Relaxed structures from a DFT study of a vacancy of Ge next to interstitial F in SiGe (F-43m)

They can include metastable forms and reference structures, such as a clean host or a free molecule. Learned potentials proposed many of the starting structures, and made any amorphous part.

A periodic cell (FGe127Si128, charge -1, net moment 2 μB), relaxed in r2SCAN:
256
Lattice="-11.0934 11.0934 11.0934 11.0934 -11.0934 11.0934 11.0934 11.0934 -11.0934" pbc="T T T"
Si 9.715 9.709 -9.71
Ge 8.323 8.322 -8.324
Si 9.702 6.932 -6.933
Si 9.695 12.478 -6.925
Ge 13.864 5.551 -5.551
Ge 11.093 8.322 -5.552
Ge 8.313 5.546 -5.543
Ge 5.545 8.315 -5.546
Ge 8.31 11.093 -5.541
Si 9.686 4.151 -4.151
Si 15.249 4.162 -4.163
Si 6.922 6.925 -4.153
Si 12.472 6.931 -4.162
Si 9.702 9.704 -4.161
Si 6.925 12.479 -4.156
Si 4.128 4.116 -4.1
Ge 8.291 2.764 -2.761
Ge 13.863 2.775 -2.774
Ge 5.54 5.53 -2.769
Ge 11.082 5.543 -2.775
Ge 16.638 5.546 -2.776
Ge 2.773 8.314 -2.773
Ge 8.315 8.315 -2.775
Ge 13.861 8.319 -2.776
Ge 5.542 11.09 -2.772
Ge 11.09 11.092 -2.775
Ge 8.316 13.865 -2.771
Ge 5.544 16.64 -2.774
Ge 2.812 2.734 -2.629
Si 6.865 4.111 -1.355
Si 12.472 4.159 -1.387
Si 18.026 4.157 -1.392
Si 4.154 6.922 -1.384
Si 9.693 6.923 -1.384
Si 15.248 6.932 -1.389
Si 6.931 9.703 -1.386
Si 12.475 9.704 -1.387
Si 4.158 12.48 -1.388
Si 9.704 12.478 -1.385
Si 6.93 15.254 -1.386
Ge 5.385 2.722 -0.051
Ge 8.29 0.012 -0.009
Ge 13.863 0 0.001
Ge 2.816 0.149 -0.041
Ge -0.004 2.784 0.011
Ge 11.084 2.771 -0.002
Ge 16.639 2.768 -0.006
Ge 2.76 5.549 0.012
Ge 8.294 5.522 -0.015
Ge 13.861 5.547 -0.001
Ge 5.543 8.313 -0.003
Ge 11.085 8.315 -0.002
Ge 2.775 11.091 -0.005
Ge 8.318 11.091 0.002
Ge 5.543 13.867 0.001
Ge 2.772 16.646 -0.002
Ge 0.021 19.435 -0.015
Si 4.127 -1.325 1.342
Si 6.865 1.418 1.338
Si 9.686 -1.377 1.377
Si 15.25 -1.389 1.388
Si 1.378 1.39 1.394
Si 12.472 1.387 1.386
Si 18.026 1.382 1.383
Si 4.156 4.164 1.391
Si 9.69 4.156 1.382
Si 15.248 4.151 1.377
Si 1.382 6.939 1.388
Si 6.928 6.923 1.384
Si 12.473 6.934 1.388
Si 4.161 9.705 1.384
Si 9.706 9.705 1.39
Si 1.392 12.482 1.378
Si 6.933 12.48 1.388
Si 4.157 15.258 1.386
Si 1.388 18.039 1.382
Ge 8.295 2.759 2.749
Ge 2.784 -2.753 2.751
Ge 8.313 -2.769 2.772
Ge 13.864 -2.777 2.777
Ge -0.01 0.009 2.78
Ge 5.54 0.004 2.756
Ge 11.082 -0.001 2.769
Ge 16.638 -0.002 2.772
Ge 2.76 2.786 2.775
Ge 13.861 2.773 2.773
Ge 19.409 2.77 2.773
Ge -0.002 5.545 2.772
Ge 11.083 5.543 2.769
Ge 16.638 5.532 2.758
Ge 5.534 5.553 2.779
Ge 2.773 8.322 2.773
Ge 8.315 8.315 2.77
Ge 13.86 8.323 2.777
Ge 0.01 11.092 2.759
Ge 5.545 11.093 2.773
Ge 2.771 13.869 2.773
Ge 0 16.647 2.769
Si 1.386 -1.384 4.15
Si 4.154 1.39 4.148
Si 6.928 4.157 4.149
Si 15.249 6.91 4.136
Si -1.369 12.481 4.138
Si 4.154 -4.151 4.151
Si 9.702 -4.159 4.158
Si 15.247 -4.168 4.168
Si 6.922 -1.379 4.151
Si 12.472 -1.388 4.157
Si 18.024 -1.389 4.16
Si 9.693 1.39 4.15
Si 15.248 1.385 4.158
Si 1.382 4.161 4.166
Si 12.473 4.162 4.16
Si 18.022 4.152 4.155
Si -1.386 6.929 4.155
Si 4.159 6.941 4.168
Si 9.705 6.934 4.16
Si 1.391 9.709 4.155
Si 6.933 9.706 4.16
Si 4.159 12.482 4.159
Si -4.173 15.245 4.176
Si 1.381 15.256 4.16
Ge 8.322 -5.55 5.548
Ge 5.544 -2.773 5.541
Ge 11.093 -2.778 5.548
Ge 2.773 0 5.54
Ge 8.316 -0.001 5.541
Ge 13.861 -0.002 5.545
Ge -0.003 2.77 5.548
Ge 5.543 2.771 5.539
Ge 11.085 2.772 5.541
Ge 16.634 2.772 5.547
Ge -2.768 5.532 5.538
Ge 2.773 5.547 5.548
Ge 8.315 5.544 5.541
Ge 13.86 5.551 5.549
Ge 0.011 8.312 5.538
Ge -2.736 11.072 5.505
Ge 2.772 11.096 5.547
Ge 8.322 11.092 5.547
Ge -0.008 13.869 5.549
Ge 5.546 13.869 5.545
Ge 5.544 8.326 5.552
Ge 11.091 8.324 5.55
Ge -5.561 13.857 5.571
Si 9.715 -6.936 6.935
Si 6.931 -4.159 6.93
Si 12.48 -4.17 6.935
Si 4.155 -1.388 6.929
Si 9.702 -1.387 6.93
Si 15.249 -1.39 6.932
Si 1.386 1.382 6.931
Si 6.931 1.388 6.929
Si 12.475 1.387 6.93
Si -1.386 4.152 6.935
Si 4.161 4.158 6.931
Si 9.706 4.165 6.931
Si 15.248 4.161 6.932
Si -4.152 6.913 6.921
Si 1.392 6.93 6.935
Si 6.933 6.934 6.932
Si 12.486 6.95 6.942
Si -1.37 9.696 6.922
Si 4.158 9.711 6.937
Si 9.713 9.715 6.941
Si -4.117 12.444 6.886
Si 1.383 12.482 6.932
Si 6.934 12.481 6.932
Si -5.372 10.913 8.138
Ge 11.084 -5.539 8.329
Ge 8.31 -2.767 8.319
Ge 5.541 0.002 8.316
Ge 11.09 -0.001 8.318
Ge 2.774 2.769 8.317
Ge 8.318 2.776 8.317
Ge 13.861 2.774 8.32
Ge 0.01 5.533 8.318
Ge 5.545 5.547 8.319
Ge 11.094 5.554 8.318
Ge -8.313 8.345 8.331
Ge -2.737 8.28 8.299
Ge 2.772 8.321 8.323
Ge 8.322 8.321 8.318
Ge -0.003 11.093 8.319
Ge 5.547 11.095 8.321
F -6.319 11.844 9.063
Si 9.716 -9.703 9.709
Si 12.471 -6.926 9.71
Si 9.695 -4.151 9.704
Si 6.925 -1.382 9.705
Si 12.479 -1.389 9.702
Si 4.158 1.386 9.706
Si 9.704 1.388 9.704
Si 1.392 4.152 9.708
Si 6.933 4.162 9.706
Si 12.477 4.164 9.706
Si -6.933 6.94 9.703
Si -1.369 6.913 9.707
Si 4.159 6.933 9.708
Si 9.713 6.943 9.709
Si -4.118 9.661 9.671
Si 1.383 9.706 9.708
Si 6.934 9.706 9.707
Si -9.661 9.77 9.736
Si -1.397 12.477 9.703
Si 4.157 12.479 9.705
Ge 8.315 -5.546 11.089
Ge 5.54 -2.772 11.091
Ge 11.09 -2.772 11.089
Ge 2.768 0 11.093
Ge 8.316 0.003 11.091
Ge -0.003 2.773 11.095
Ge 5.543 2.775 11.093
Ge 11.09 2.776 11.092
Ge 2.771 5.547 11.095
Ge -2.78 5.551 11.096
Ge 8.321 5.552 11.091
Ge -5.562 8.345 11.084
Ge -0.008 8.323 11.096
Ge 5.546 8.319 11.095
Ge 8.324 11.094 11.09
Si 9.698 -6.932 12.481
Si 6.928 -4.164 12.471
Si 4.155 -1.387 12.48
Si 9.708 -1.385 12.471
Si 1.384 1.387 12.484
Si 6.931 1.388 12.48
Si -1.391 4.162 12.483
Si 4.157 4.16 12.484
Si 9.703 4.163 12.481
Si 1.381 6.934 12.482
Si 6.932 6.931 12.484
Si -4.173 6.95 12.471
Ge 8.325 -2.781 13.851
Ge 0 -0.001 13.873
Ge 5.544 -0.001 13.865
Ge -2.772 2.772 13.871
Ge 2.772 2.772 13.872
Ge 8.314 2.776 13.87
Ge 0 5.543 13.873
Ge 5.545 5.543 13.873
Ge -5.549 5.554 13.863
Si 6.942 -1.398 15.232
Si 1.392 -1.377 15.269
Si -1.381 1.39 15.262
Si 4.16 1.383 15.259
Si -4.162 4.165 15.25
Si 1.388 4.156 15.265
Ge 5.565 -2.817 16.595
Ge 2.781 0.011 16.664
Ge 0.021 2.759 16.66
Ge 2.784 5.525 16.66
Si 4.194 -1.437 17.976
Si 1.431 1.416 18.088
Ge 0.015 0.004 19.417
Ge -2.769 2.771 19.413

A periodic cell (FGe127Si128, charge -1), relaxed in r2SCAN:
256
Lattice="-11.0934 11.0934 11.0934 11.0934 -11.0934 11.0934 11.0934 11.0934 -11.0934" pbc="T T T"
Ge 8.32 8.321 -8.319
Si 9.702 6.932 -6.93
Si 6.928 9.695 -6.924
Si 9.698 12.482 -6.932
Ge 13.868 5.584 -5.581
Ge 11.097 8.328 -5.561
Ge 8.315 5.542 -5.534
Ge 5.547 8.299 -5.529
Ge 8.315 11.09 -5.543
Ge 5.538 13.865 -5.538
Si 15.248 4.182 -4.181
Si 12.477 6.94 -4.168
Si 4.158 9.697 -4.154
Si 9.702 9.7 -4.162
Si 6.93 12.479 -4.155
Si 4.156 15.256 -4.153
Si 9.691 4.15 -4.142
Si 6.914 6.899 -4.134
Si 4.133 4.002 -3.977
Ge 13.866 2.785 -2.782
Ge 19.404 2.773 -2.774
Ge 11.09 5.55 -2.777
Ge 2.779 8.306 -2.764
Ge 8.316 8.304 -2.772
Ge 5.547 11.087 -2.77
Ge 11.09 11.091 -2.776
Ge 2.773 13.868 -2.764
Ge 8.295 2.779 -2.736
Ge 5.554 5.488 -2.721
Ge 2.696 2.577 -2.52
Si 9.708 1.386 -1.387
Si 15.248 1.387 -1.387
Si 20.79 1.39 -1.384
Si 12.477 4.163 -1.389
Si 18.016 4.163 -1.393
Si 4.156 6.908 -1.376
Si 9.713 6.936 -1.379
Si 6.933 9.697 -1.385
Si 4.164 12.48 -1.386
Si 9.706 12.478 -1.385
Si 1.385 15.26 -1.382
Si 6.891 4.105 -1.28
Si 1.36 4.162 -1.335
Ge 2.698 0.255 -0.195
Ge 5.36 2.647 -0.122
Ge 8.295 0.038 0.006
Ge 13.866 -0.008 0.012
Ge 19.404 0 -0.001
Ge 11.093 2.775 0.001
Ge 16.635 2.769 -0.005
Ge 2.787 5.529 0.036
Ge 8.328 5.538 -0.009
Ge 13.864 5.55 -0.003
Ge 0.004 8.315 -0.002
Ge 5.549 8.305 0
Ge 11.099 8.328 -0.002
Ge 2.776 11.089 -0.007
Ge 8.319 11.09 0.001
Ge -0.004 13.871 0.003
Ge 5.547 13.871 0.001
Ge 2.775 16.654 -0.005
Si 4.134 -1.203 1.229
Si 6.894 1.493 1.334
Si 9.691 -1.368 1.376
Si 15.248 -1.407 1.408
Si 20.801 -1.381 1.381
Si 1.361 1.44 1.388
Si 12.477 1.385 1.39
Si 18.016 1.381 1.389
Si 4.235 4.144 1.371
Si 15.247 4.15 1.376
Si 9.711 4.166 1.392
Si 1.391 6.929 1.388
Si 6.941 6.922 1.388
Si 12.481 6.938 1.387
Si 4.161 9.699 1.378
Si 9.709 9.707 1.39
Si 1.395 12.483 1.377
Si 6.932 12.48 1.386
Si -1.39 15.26 1.394
Si 4.159 15.264 1.383
Si 1.393 18.055 1.372
Ge 2.79 -2.674 2.679
Ge 5.555 0.052 2.716
Ge 8.316 -2.76 2.768
Ge 13.868 -2.807 2.81
Ge -0.006 0.014 2.766
Ge 11.09 -0.003 2.776
Ge 16.634 -0.009 2.782
Ge 2.787 2.81 2.756
Ge 8.33 2.764 2.766
Ge 13.864 2.771 2.776
Ge 19.393 2.771 2.783
Ge -0.003 5.548 2.774
Ge 11.099 5.548 2.774
Ge 16.638 5.528 2.754
Ge 5.54 5.558 2.784
Ge 2.778 8.317 2.774
Ge 8.318 8.319 2.77
Ge 0.015 11.092 2.76
Ge 5.539 11.092 2.765
Ge -2.78 13.87 2.788
Ge 2.772 13.874 2.77
Ge 0.005 16.658 2.767
Si 4.154 -4.101 4.106
Si 1.392 -1.37 4.138
Si 6.914 -1.36 4.126
Si 4.156 1.397 4.135
Si 6.942 4.162 4.148
Si 15.25 6.902 4.128
Si -4.143 9.698 4.141
Si -1.362 12.482 4.142
Si 9.702 -4.156 4.158
Si 15.248 -4.214 4.218
Si 12.477 -1.394 4.166
Si 9.715 1.395 4.164
Si 15.248 1.383 4.165
Si 1.391 4.162 4.156
Si 12.481 4.161 4.165
Si 18.014 4.155 4.165
Si -1.383 6.932 4.159
Si 4.168 6.943 4.169
Si 9.706 6.932 4.158
Si 1.397 9.707 4.153
Si 6.923 9.705 4.152
Si 4.158 12.484 4.154
Si 9.7 12.479 4.164
Si -4.177 15.237 4.197
Si 1.385 15.265 4.156
Ge 8.32 -5.545 5.547
Ge 5.547 -2.755 5.526
Ge 2.779 0.01 5.532
Ge 8.317 0.002 5.531
Ge 0.004 2.772 5.542
Ge 5.549 2.774 5.531
Ge -2.764 5.533 5.541
Ge 2.778 5.548 5.544
Ge 8.318 5.544 5.545
Ge 13.865 5.548 5.55
Ge 0.019 8.312 5.538
Ge 11.085 8.321 5.547
Ge -2.726 11.073 5.514
Ge 2.775 11.098 5.545
Ge 8.299 11.093 5.536
Ge 5.542 13.877 5.539
Ge 13.883 -5.641 5.645
Ge 11.098 -2.787 5.554
Ge 13.865 -0.006 5.553
Ge 11.1 2.771 5.555
Ge 5.54 8.329 5.555
Ge -5.561 13.836 5.6
Ge -0.002 13.876 5.551
Si 9.707 -6.938 6.938
Si 6.928 -4.151 6.922
Si 12.485 -4.182 6.95
Si 4.158 -1.381 6.923
Si 9.702 -1.388 6.926
Si 1.386 1.381 6.928
Si 6.933 1.389 6.924
Si 12.485 1.387 6.941
Si -1.38 4.151 6.933
Si 4.161 4.152 6.926
Si 9.709 4.164 6.934
Si -4.143 6.916 6.924
Si 1.397 6.927 6.934
Si 6.923 6.926 6.931
Si 12.481 6.945 6.936
Si -1.355 9.697 6.923
Si 4.158 9.713 6.939
Si 9.668 9.694 6.92
Si -4.098 12.442 6.906
Si 1.389 12.485 6.93
Si 6.924 12.485 6.93
Si -5.365 10.883 8.109
Ge 11.086 -5.553 8.333
Ge 5.541 -5.537 8.311
Ge 2.771 -2.767 8.313
Ge 8.315 -2.769 8.317
Ge 5.547 0.004 8.314
Ge 11.09 -0.002 8.318
Ge -2.774 2.774 8.323
Ge 2.776 2.767 8.316
Ge 8.319 2.775 8.316
Ge 0.015 5.534 8.319
Ge 5.539 5.539 8.319
Ge -5.545 5.552 8.321
Ge 11.094 5.553 8.321
Ge -8.313 8.339 8.314
Ge -2.725 8.288 8.299
Ge 2.775 8.319 8.324
Ge 8.3 8.31 8.32
Ge 0.007 11.097 8.323
Ge 5.541 11.097 8.323
Ge 11.042 11.07 8.296
F -6.413 11.756 8.984
Si 4.155 -4.154 9.702
Si 9.697 -4.158 9.709
Si 1.391 -1.379 9.707
Si 6.93 -1.381 9.705
Si 12.48 -1.392 9.701
Si 4.164 1.388 9.706
Si 9.706 1.389 9.705
Si -4.158 4.165 9.709
Si 1.395 4.15 9.709
Si 6.932 4.16 9.706
Si -6.932 6.949 9.699
Si -1.362 6.916 9.708
Si 4.158 6.928 9.71
Si 9.702 6.939 9.705
Si -4.098 9.68 9.669
Si 1.389 9.704 9.711
Si 6.924 9.703 9.711
Ge 11.034 -8.287 11.125
Ge 8.299 -5.536 11.09
Ge 5.538 -2.764 11.091
Ge 2.773 0.01 11.095
Ge 8.32 0.003 11.093
Ge -0.004 2.776 11.097
Ge 5.547 2.775 11.097
Ge 2.772 5.544 11.101
Ge 8.317 5.548 11.096
Ge -2.78 5.562 11.096
Ge -0.002 8.325 11.102
Ge 5.542 8.312 11.103
Ge 11.095 8.335 11.077
Ge -5.561 8.374 11.062
Si 9.663 -6.913 12.5
Si 6.921 -4.154 12.474
Si 4.156 -1.379 12.482
Si 9.714 -1.387 12.47
Si 1.385 1.391 12.487
Si 6.935 1.39 12.484
Si -1.39 4.167 12.486
Si 4.159 4.157 12.49
Si 1.385 6.929 12.491
Si 6.929 6.926 12.493
Si -4.177 6.971 12.464
Ge 2.771 -2.77 13.868
Ge 8.33 -2.779 13.852
Ge 0 0.001 13.872
Ge 5.549 0.001 13.871
Ge -2.777 2.777 13.867
Ge 2.775 2.769 13.88
Ge 0.005 5.541 13.883
Ge 5.545 5.533 13.889
Ge -5.548 5.57 13.853
Si -4.165 4.173 15.246
Si 1.388 -1.384 15.264
Si 4.161 1.38 15.268
Si 1.392 4.146 15.281
Ge 5.576 -2.836 16.577
Ge 2.779 -0.005 16.658
Ge 0 2.758 16.653
Si 4.203 -1.465 17.948
Si 1.377 1.366 18.066
Si 1.379 -1.345 20.778

A periodic cell (FGe127Si128, charge -1), relaxed in HSE06:
256
Lattice="-11.1025 11.1025 11.1025 11.1025 -11.1025 11.1025 11.1025 11.1025 -11.1025" pbc="T T T"
Ge 8.33 8.328 -8.326
Si 9.711 6.937 -6.935
Si 6.934 9.701 -6.929
Ge 13.882 5.597 -5.594
Ge 11.11 8.336 -5.569
Ge 8.325 11.099 -5.551
Ge 8.324 5.545 -5.537
Ge 5.553 8.302 -5.531
Ge 5.542 13.876 -5.54
Si 15.261 4.19 -4.189
Si 12.489 6.947 -4.174
Si 4.163 9.703 -4.157
Si 9.711 9.706 -4.166
Si 6.939 12.488 -4.16
Si 4.16 15.269 -4.155
Si 9.7 4.152 -4.145
Si 6.917 6.899 -4.135
Si 4.133 3.971 -3.945
Ge 13.88 2.79 -2.786
Ge 19.42 2.775 -2.776
Ge 11.102 5.554 -2.781
Ge 2.783 8.31 -2.765
Ge 8.323 8.308 -2.775
Ge 5.555 11.096 -2.774
Ge 11.099 11.099 -2.778
Ge 2.776 13.88 -2.765
Ge 8.303 2.78 -2.737
Ge 5.558 5.485 -2.718
Ge 2.692 2.517 -2.454
Si 9.719 1.387 -1.388
Si 15.26 1.388 -1.388
Si 20.806 1.39 -1.385
Si 12.49 4.167 -1.391
Si 18.03 4.167 -1.395
Si 4.16 6.911 -1.376
Si 9.722 6.94 -1.38
Si 6.941 9.704 -1.386
Si 4.171 12.49 -1.388
Si 1.387 15.274 -1.382
Si 6.897 4.105 -1.277
Si 1.361 4.159 -1.321
Ge 2.695 0.325 -0.258
Ge 5.352 2.654 -0.117
Ge 8.303 0.039 0.005
Ge 13.88 -0.01 0.015
Ge 19.42 0 0
Ge 11.106 2.777 0.001
Ge 16.649 2.771 -0.005
Ge 2.792 5.534 0.043
Ge 8.338 5.54 -0.007
Ge 13.877 5.555 -0.003
Ge 0.005 8.322 -0.002
Ge 5.555 8.31 0
Ge 11.109 8.334 -0.002
Ge 2.78 11.098 -0.01
Ge 8.328 11.099 0.001
Ge -0.004 13.882 0.004
Ge 5.553 13.882 0.002
Ge 2.779 16.669 -0.005
Si 4.134 -1.168 1.195
Si 6.9 1.499 1.333
Si 9.7 -1.369 1.377
Si 15.261 -1.413 1.414
Si 20.82 -1.381 1.382
Si 12.49 1.385 1.392
Si 18.03 1.38 1.392
Si 1.361 1.455 1.384
Si 4.243 4.159 1.384
Si 9.724 4.169 1.394
Si 15.261 4.153 1.378
Si 1.391 6.936 1.391
Si 6.95 6.928 1.389
Si 12.493 6.944 1.389
Si -1.379 9.715 1.378
Si 4.165 9.707 1.378
Si 9.72 9.716 1.392
Si 1.399 12.493 1.376
Si 6.941 12.49 1.388
Si -1.39 15.274 1.397
Si 4.165 15.278 1.384
Si 1.396 18.074 1.372
Ge 2.798 -2.655 2.66
Ge 5.559 0.057 2.711
Ge 8.324 -2.762 2.77
Ge 13.882 -2.818 2.821
Ge 0.002 0.016 2.761
Ge 11.102 -0.005 2.779
Ge 16.649 -0.011 2.786
Ge 2.791 2.819 2.759
Ge 8.339 2.768 2.767
Ge 13.878 2.772 2.779
Ge 19.406 2.772 2.789
Ge 16.653 5.532 2.757
Ge -0.004 5.553 2.778
Ge 5.551 5.57 2.794
Ge 11.111 5.552 2.777
Ge 2.782 8.325 2.776
Ge 8.327 8.326 2.772
Ge 0.019 11.101 2.759
Ge 5.544 11.101 2.766
Ge -2.781 13.881 2.793
Ge 2.776 13.887 2.771
Ge 0.008 16.674 2.769
Si 4.158 -4.092 4.096
Si 1.396 -1.369 4.137
Si 6.917 -1.36 4.124
Si 4.16 1.4 4.136
Si 15.264 6.908 4.133
Si -4.144 9.706 4.144
Si -1.357 12.492 4.142
Si 9.711 -4.16 4.162
Si 15.26 -4.231 4.235
Si 12.489 -1.399 4.171
Si -1.392 1.389 4.161
Si 9.723 1.395 4.166
Si 15.262 1.383 4.17
Si 1.391 4.166 4.161
Si 6.95 4.165 4.153
Si 12.493 4.164 4.169
Si 18.028 4.158 4.171
Si -1.384 6.939 4.163
Si 9.715 6.937 4.162
Si 4.172 6.952 4.177
Si 1.401 9.716 4.156
Si 6.927 9.713 4.154
Si 4.163 12.495 4.157
Si 9.713 12.489 4.172
Si -4.182 15.247 4.207
Si 1.387 15.279 4.158
Ge 5.553 -2.756 5.527
Ge 2.783 0.01 5.535
Ge 8.323 0.001 5.533
Ge 0.005 2.773 5.547
Ge 5.555 2.775 5.535
Ge -2.765 5.536 5.546
Ge 2.782 5.551 5.549
Ge 0.023 8.318 5.542
Ge -2.717 11.078 5.512
Ge 8.304 11.103 5.538
Ge 5.547 13.89 5.542
Ge 8.33 -5.551 5.553
Ge 11.109 -2.793 5.56
Ge 13.877 -0.008 5.559
Ge 11.11 2.774 5.559
Ge 8.327 5.548 5.551
Ge 13.878 5.553 5.555
Ge 5.546 8.338 5.562
Ge 11.093 8.327 5.552
Ge 2.779 11.108 5.55
Ge -5.566 13.841 5.614
Ge 0 13.889 5.555
Ge 13.899 -5.667 5.671
Si 9.717 -6.945 6.946
Si 6.934 -4.154 6.926
Si 4.163 -1.381 6.928
Si 9.711 -1.391 6.931
Si 1.388 1.38 6.934
Si 6.941 1.389 6.929
Si 12.496 1.388 6.947
Si -1.379 4.153 6.94
Si 4.165 4.153 6.932
Si 9.72 4.168 6.941
Si -4.144 6.92 6.931
Si 1.401 6.932 6.94
Si 6.927 6.929 6.938
Si 12.493 6.952 6.942
Si -1.349 9.703 6.928
Si 4.162 9.722 6.947
Si 9.667 9.697 6.921
Si -4.088 12.448 6.905
Si 1.392 12.496 6.936
Si 6.929 12.496 6.935
Si 12.498 -4.19 6.957
Si -5.347 10.882 8.106
Ge 11.104 -5.565 8.343
Ge 5.546 -5.541 8.316
Ge 2.775 -2.768 8.319
Ge 8.325 -2.775 8.323
Ge 5.555 0.002 8.32
Ge 11.1 -0.003 8.324
Ge -2.775 2.776 8.33
Ge 2.78 2.766 8.323
Ge 8.328 2.776 8.323
Ge 0.019 5.535 8.326
Ge 5.544 5.542 8.326
Ge -5.548 5.557 8.329
Ge 11.105 5.558 8.328
Ge -8.319 8.349 8.32
Ge -2.718 8.289 8.303
Ge 2.779 8.326 8.332
Ge 8.304 8.314 8.328
Ge 0.011 11.106 8.331
Ge 5.547 11.107 8.332
Ge 11.039 11.073 8.297
F -6.369 11.77 8.991
Si 4.16 -4.157 9.71
Si 9.711 -4.166 9.717
Si 1.393 -1.381 9.715
Si 6.939 -1.385 9.713
Si 12.491 -1.394 9.707
Si -1.388 1.386 9.717
Si 4.17 1.388 9.714
Si 9.715 1.39 9.713
Si -4.16 4.169 9.718
Si 1.399 4.151 9.718
Si 6.941 4.164 9.715
Si -1.357 6.918 9.717
Si 4.163 6.932 9.72
Si 9.714 6.948 9.714
Si -6.937 6.957 9.707
Si -4.089 9.681 9.673
Si 1.392 9.712 9.72
Si 6.929 9.71 9.721
Ge 11.03 -8.288 11.141
Ge 8.303 -5.539 11.099
Ge 5.542 -2.765 11.1
Ge 2.776 0.01 11.104
Ge 8.328 0.003 11.103
Ge -0.004 2.779 11.107
Ge 5.553 2.778 11.107
Ge 2.776 5.547 11.111
Ge -2.782 5.569 11.106
Ge 8.327 5.554 11.106
Ge 0 8.331 11.113
Ge 5.547 8.317 11.114
Ge 11.111 8.349 11.085
Ge -5.566 8.39 11.065
Si 9.661 -6.914 12.516
Si 6.926 -4.156 12.485
Si 4.16 -1.379 12.494
Si 1.387 1.393 12.498
Si 6.942 1.391 12.496
Si -1.391 4.172 12.498
Si 4.165 4.16 12.502
Si 1.387 6.933 12.504
Si 6.936 6.931 12.506
Si -4.182 6.982 12.471
Ge 2.775 -2.772 13.88
Ge 8.338 -2.782 13.863
Ge 0.002 0.001 13.885
Ge 5.554 0.001 13.884
Ge -2.776 2.779 13.881
Ge 2.779 2.771 13.893
Ge 0.007 5.544 13.898
Ge 5.552 5.535 13.904
Ge -5.551 5.577 13.862
Si 1.39 -1.385 15.279
Si 4.166 1.38 15.283
Si 1.396 4.148 15.298
Si -4.167 4.179 15.258
Ge 5.584 -2.839 16.59
Ge 2.784 -0.007 16.675
Ge 0.007 2.758 16.674
Si 4.212 -1.465 17.964
Si 1.377 1.357 18.089
Si 1.379 -1.338 20.786
